Relaxed structures: P4/mmm CoPt(101) on Fddd TiSi2(001)

3 cells of CoPt(101) on 2 of TiSi2(001), with [10-1] along [110]; the film is strained by +4.1% and +3.0% in the plane and −3.9% along its normal. The learned potential PET-MAD placed the film on the substrate, for up to three pairs of terminations. DFT then relaxed up to 6 Å on each side of the interface, with the rest of the substrate held and the rest of the film rigid, and the same atoms of each slab alone.

The interface (18 Co, 18 Pt, 24 Si and 12 Ti atoms), relaxed in r2SCAN+rVV10:
72
Lattice="4.7565 0 0 -0.0416 8.2623 0 0 0 36" pbc="T T F"
Ti 2.353 4.13 6.534
Ti 4.711 8.261 6.534
Si 2.381 1.488 6.556
Si 4.732 2.642 6.558
Si -0.018 5.619 6.556
Si 2.333 6.773 6.558
Ti 2.377 -0.001 8.637
Ti 4.735 4.131 8.637
Si 0.021 1.376 8.665
Si 2.334 2.752 8.664
Si 2.378 5.507 8.665
Si 4.692 6.883 8.664
Si 1.158 0.661 10.77
Ti 3.556 2.065 10.772
Si 1.195 3.47 10.77
Si 3.516 4.792 10.77
Ti 1.157 6.197 10.772
Si 3.552 7.601 10.77
Si 3.546 0.66 12.877
Ti 1.188 2.072 12.872
Si 3.594 3.477 12.88
Si 1.144 4.795 12.884
Ti 3.552 6.2 12.873
Si 1.199 7.61 12.866
Ti 0.032 0.016 15.004
Si 2.429 1.433 14.969
Si 4.739 2.735 14.996
Ti 2.379 4.143 15.018
Si 0.027 5.556 14.999
Si 2.328 6.857 14.965
Ti 2.326 0.018 17.016
Ti 4.689 4.154 17.107
Si 4.633 1.364 17.179
Si 2.388 2.748 17.171
Si 2.4 5.512 17.174
Si 4.562 6.921 17.186
Pt 1.39 6.843 19.013
Pt 1.423 1.36 19.052
Co 3.821 2.655 19.07
Pt 1.582 4.093 19.133
Co 3.792 5.557 19.102
Co 3.745 8.24 19.14
Pt 4.602 1.352 21.242
Pt 4.545 4.109 21.164
Co 2.18 5.52 21.233
Pt 4.594 6.87 21.235
Co 2.179 8.248 21.186
Co 2.188 2.695 21.251
Pt 2.948 1.353 23.327
Co 0.57 2.76 23.309
Pt 2.946 4.114 23.315
Co 0.556 5.468 23.306
Pt 2.918 6.87 23.314
Co 0.531 8.246 23.334
Pt 1.32 1.36 25.437
Co 3.692 2.737 25.437
Pt 1.307 4.114 25.437
Co 3.678 5.491 25.437
Pt 1.293 6.868 25.437
Co 3.664 8.245 25.437
Pt 4.453 1.36 27.52
Co 2.068 2.737 27.52
Pt 4.439 4.114 27.52
Co 2.054 5.491 27.52
Pt 4.425 6.868 27.52
Co 2.04 8.245 27.52
Pt 2.829 1.36 29.604
Co 0.444 2.737 29.604
Pt 2.815 4.114 29.604
Co 0.43 5.491 29.604
Pt 2.801 6.868 29.604
Co 0.416 8.245 29.604

The strained slab of P4/mmm CoPt(101) alone (18 Co and 18 Pt atoms), relaxed in r2SCAN+rVV10:
36
Lattice="4.7565 0 0 -0.0416 8.2623 0 0 0 24" pbc="T T F"
Pt 1.539 1.368 6.718
Pt 1.525 4.123 6.718
Pt 1.511 6.877 6.718
Co 3.786 2.728 6.805
Co 3.772 5.482 6.805
Co 3.759 8.237 6.805
Co 2.195 0.007 8.818
Pt 4.614 1.38 8.83
Co 2.181 2.761 8.818
Pt 4.6 4.134 8.83
Co 2.167 5.515 8.818
Pt 4.586 6.889 8.83
Co 0.609 0.002 10.933
Pt 2.986 1.365 10.935
Co 0.595 2.757 10.933
Pt 2.972 4.119 10.935
Co 0.581 5.511 10.933
Pt 2.958 6.873 10.935
Pt 1.351 1.367 13.042
Co 3.723 2.744 13.042
Pt 1.337 4.121 13.042
Co 3.709 5.498 13.042
Pt 1.324 6.875 13.042
Co 3.695 8.252 13.042
Pt 4.484 1.367 15.126
Co 2.099 2.744 15.126
Pt 4.47 4.121 15.126
Co 2.085 5.498 15.126
Pt 4.456 6.875 15.126
Co 2.071 8.252 15.126
Pt 2.86 1.367 17.209
Co 0.475 2.744 17.209
Pt 2.846 4.121 17.209
Co 0.461 5.498 17.209
Pt 2.832 6.875 17.209
Co 0.447 8.252 17.209
